Relaxed structures: Hf3Co2Ga4

The amount of Sn in Hf3Co2Ga4 was varied, by putting it in place of one Ga atom (9-fold site) in cells of 27, 18 and 9 atoms. In each cell the atoms and the lattice relaxed.

Hf3Co2Ga4 (P-6), relaxed in PBEsol (our DFT code):
{"group": "P-6", "cell": {"a": 6.55, "c": 3.733}, "sites": [["Co", "1b", 0, 0, 0.5], ["Co", "1c", "1/3", "2/3", 0], ["Ga", "1e", "2/3", "1/3", 0], ["Ga", "3j", 0.0111, 0.7596, 0], ["Hf", "3k", 0.0171, 0.4156, 0.5]]}

Hf3Co2Ga4 (P-6), relaxed in LDA (VASP):
{"group": "P-6", "cell": {"a": 6.515, "c": 3.658}, "sites": [["Co", "1a", 0, 0, 0], ["Co", "1d", "1/3", "2/3", 0.5], ["Ga", "1f", "2/3", "1/3", 0.5], ["Ga", "3k", 0.009, 0.757, 0.5], ["Hf", "3j", 0.0181, 0.4144, 0]]}

Hf3Co2Ga4 (P-6), relaxed in r2SCAN+rVV10 (our DFT code):
{"group": "P-6", "cell": {"a": 6.53, "c": 3.772}, "sites": [["Co", "1a", 0, 0, 0], ["Co", "1d", "1/3", "2/3", 0.5], ["Ga", "1f", "2/3", "1/3", 0.5], ["Ga", "3k", 0.0125, 0.7617, 0.5], ["Hf", "3j", 0.0162, 0.4165, 0]]}

Hf3Co2Ga4 (P-6), relaxed in HSE06 (our DFT code):
{"group": "P-6", "cell": {"a": 6.572, "c": 3.782}, "sites": [["Co", "1a", 0, 0, 0], ["Co", "1d", "1/3", "2/3", 0.5], ["Ga", "1f", "2/3", "1/3", 0.5], ["Ga", "3k", 0.0123, 0.7616, 0.5], ["Hf", "3j", 0.0169, 0.4153, 0]]}

Sn substituting for Ga (9-fold site) in Hf3Co2Ga4 (P-6), 8.33% Sn, relaxed in r2SCAN (our DFT code):
{"group": "R3", "cell": {"a": 11.424, "c": 11.453}, "sites": [["Co", "9b", 0.0001, 0.6656, 0.5], ["Co", "9b", 0.0003, 0.3325, 0.0001], ["Ga", "3a", 0, 0, 0.1681], ["Ga", "3a", 0, 0, 0.8329], ["Ga", "9b", 0.065, 0.4905, 0.1673], ["Ga", "9b", 0.0741, 0.496, 0.8339], ["Ga", "9b", 0.0764, 0.4976, 0.4991], ["Hf", "9b", 0.1845, 0.7274, 0.3359], ["Hf", "9b", 0.1855, 0.7306, 0.9953], ["Hf", "9b", 0.1901, 0.7277, 0.6684], ["Sn", "3a", 0, 0, 0.4987]]}

Sn substituting for Ga (9-fold site) in Hf3Co2Ga4 (P-6), 8.33% Sn, relaxed in PBEsol (our DFT code):
{"group": "R3", "cell": {"a": 11.398, "c": 11.329}, "sites": [["Co", "9b", 0, 0.6658, 0.1667], ["Co", "9b", 0.0004, 0.3323, 0.6668], ["Ga", "3a", 0, 0, 0.4994], ["Ga", "3a", 0, 0, 0.835], ["Ga", "9b", 0.066, 0.4911, 0.834], ["Ga", "9b", 0.0752, 0.4967, 0.5008], ["Ga", "9b", 0.0774, 0.4983, 0.1656], ["Hf", "9b", 0.1846, 0.7278, 0.0024], ["Hf", "9b", 0.1854, 0.731, 0.6623], ["Hf", "9b", 0.1902, 0.7279, 0.335], ["Sn", "3a", 0, 0, 0.1653]]}

Sn substituting for Ga (9-fold site) in Hf3Co2Ga4 (P-6), 8.33% Sn, relaxed in r2SCAN+rVV10 (our DFT code):
{"group": "R3", "cell": {"a": 11.383, "c": 11.41}, "sites": [["Co", "9b", 0.0001, 0.6657, 0.1667], ["Co", "9b", 0.0003, 0.3325, 0.6668], ["Ga", "3a", 0, 0, 0.4996], ["Ga", "3a", 0, 0, 0.8348], ["Ga", "9b", 0.0652, 0.4905, 0.834], ["Ga", "9b", 0.0743, 0.496, 0.5006], ["Ga", "9b", 0.0765, 0.4976, 0.1657], ["Hf", "9b", 0.1847, 0.7273, 0.0026], ["Hf", "9b", 0.1855, 0.7304, 0.6621], ["Hf", "9b", 0.1902, 0.7275, 0.335], ["Sn", "3a", 0, 0, 0.1654]]}

Sn substituting for Ga (9-fold site) in Hf3Co2Ga4 (P-6), 8.33% Sn, relaxed in HSE06 (our DFT code):
{"group": "R3", "cell": {"a": 11.472, "c": 11.398}, "sites": [["Co", "9b", 0.0003, 0.3326, 0.0001], ["Co", "9b", 0.0003, 0.665, 0.5001], ["Ga", "3a", 0, 0, 0.1681], ["Ga", "3a", 0, 0, 0.8331], ["Ga", "9b", 0.0663, 0.4911, 0.1672], ["Ga", "9b", 0.0745, 0.4963, 0.834], ["Ga", "9b", 0.0772, 0.4977, 0.4991], ["Hf", "9b", 0.1851, 0.7285, 0.336], ["Hf", "9b", 0.1862, 0.7321, 0.9951], ["Hf", "9b", 0.1905, 0.729, 0.6686], ["Sn", "3a", 0, 0, 0.4986]]}

Sn substituting for Ga (9-fold site) in Hf3Co2Ga4 (P-6), 12.5% Sn, relaxed in r2SCAN (our DFT code):
{"group": "P-6", "cell": {"a": 6.635, "c": 7.621}, "sites": [["Co", "1c", "1/3", "2/3", 0], ["Co", "1d", "1/3", "2/3", 0.5], ["Co", "2g", 0, 0, 0.2511], ["Ga", "1f", "2/3", "1/3", 0.5], ["Ga", "3j", 0.0311, 0.7776, 0], ["Ga", "3k", 0.0075, 0.7592, 0.5], ["Hf", "6l", 0.0243, 0.4177, 0.2575], ["Sn", "1e", "2/3", "1/3", 0]]}

Sn substituting for Ga (9-fold site) in Hf3Co2Ga4 (P-6), 12.5% Sn, relaxed in PBEsol (our DFT code):
{"group": "P-6", "cell": {"a": 6.614, "c": 7.548}, "sites": [["Co", "1c", "1/3", "2/3", 0], ["Co", "1d", "1/3", "2/3", 0.5], ["Co", "2g", 0, 0, 0.2513], ["Ga", "1f", "2/3", "1/3", 0.5], ["Ga", "3j", 0.0296, 0.776, 0], ["Ga", "3k", 0.0068, 0.7579, 0.5], ["Hf", "6l", 0.0244, 0.4178, 0.2572], ["Sn", "1e", "2/3", "1/3", 0]]}

Sn substituting for Ga (9-fold site) in Hf3Co2Ga4 (P-6), 12.5% Sn, relaxed in r2SCAN+rVV10 (our DFT code):
{"group": "P-6", "cell": {"a": 6.61, "c": 7.593}, "sites": [["Co", "1c", "1/3", "2/3", 0], ["Co", "1d", "1/3", "2/3", 0.5], ["Co", "2g", 0, 0, 0.2511], ["Ga", "1f", "2/3", "1/3", 0.5], ["Ga", "3j", 0.0307, 0.7773, 0], ["Ga", "3k", 0.0073, 0.7591, 0.5], ["Hf", "6l", 0.0239, 0.4178, 0.2575], ["Sn", "1e", "2/3", "1/3", 0]]}

Sn substituting for Ga (9-fold site) in Hf3Co2Ga4 (P-6), 12.5% Sn, relaxed in HSE06 (our DFT code):
{"group": "P-6", "cell": {"a": 6.693, "c": 7.507}, "sites": [["Co", "1c", "1/3", "2/3", 0], ["Co", "1d", "1/3", "2/3", 0.5], ["Co", "2g", 0, 0, 0.2513], ["Ga", "1f", "2/3", "1/3", 0.5], ["Ga", "3j", 0.0261, 0.7735, 0], ["Ga", "3k", 0.005, 0.7562, 0.5], ["Hf", "6l", 0.0242, 0.4137, 0.2566], ["Sn", "1e", "2/3", "1/3", 0]]}

Sn substituting for Ga (9-fold site) in Hf3Co2Ga4 (P-6), 25% Sn, relaxed in r2SCAN (our DFT code):
9
Lattice="0 0 -3.8067 -6.7416 0 0 -3.3708 5.8384 0" pbc="T T T"
Ga -7.429 1.46 -1.903
Sn -3.371 1.946 -1.903
Co -6.742 3.892 -1.903
Ga -4.291 4.513 -1.903
Ga -8.505 5.704 -1.903
Co 0 0 0
Hf -5.557 2.446 0
Hf -8.586 3.59 0
Hf -6.081 5.641 0

Sn substituting for Ga (9-fold site) in Hf3Co2Ga4 (P-6), 25% Sn, relaxed in PBEsol (our DFT code):
9
Lattice="0 0 -3.7689 -6.7189 0 0 -3.3594 5.8187 0" pbc="T T T"
Ga -7.412 1.457 -1.884
Sn -3.359 1.94 -1.884
Co -6.719 3.879 -1.884
Ga -4.275 4.49 -1.884
Ga -8.47 5.691 -1.884
Co 0 0 0
Hf -5.538 2.437 0
Hf -8.558 3.577 0
Hf -6.061 5.623 0

Sn substituting for Ga (9-fold site) in Hf3Co2Ga4 (P-6), 25% Sn, relaxed in LDA (VASP):
9
Lattice="0 0 -3.7236 -6.6647 0 0 -3.3323 5.7718 0" pbc="T T T"
Ga -7.356 1.445 -1.862
Sn -3.332 1.924 -1.862
Co -6.665 3.848 -1.862
Ga -4.238 4.451 -1.862
Ga -8.4 5.648 -1.862
Co 0 0 0
Hf -5.503 2.415 0
Hf -8.487 3.558 0
Hf -6.005 5.571 0

Sn substituting for Ga (9-fold site) in Hf3Co2Ga4 (P-6), 25% Sn, relaxed in r2SCAN+rVV10 (our DFT code):
9
Lattice="0 0 -3.7941 -6.7151 0 0 -3.3576 5.8155 0" pbc="T T T"
Ga -7.401 1.454 -1.897
Sn -3.358 1.938 -1.897
Co -6.715 3.877 -1.897
Ga -4.274 4.495 -1.897
Ga -8.471 5.682 -1.897
Co 0 0 0
Hf -5.532 2.437 0
Hf -8.554 3.572 0
Hf -6.06 5.622 0

Sn substituting for Ga (9-fold site) in Hf3Co2Ga4 (P-6), 25% Sn, relaxed in HSE06 (our DFT code):
9
Lattice="0 0 -3.7683 -6.7806 0 0 -3.3903 5.8722 0" pbc="T T T"
Ga -7.492 1.466 -1.884
Sn -3.39 1.957 -1.884
Co -6.781 3.915 -1.884
Ga -4.304 4.523 -1.884
Ga -8.545 5.755 -1.884
Co 0 0 0
Hf -5.599 2.445 0
Hf -8.644 3.627 0
Hf -6.098 5.673 0
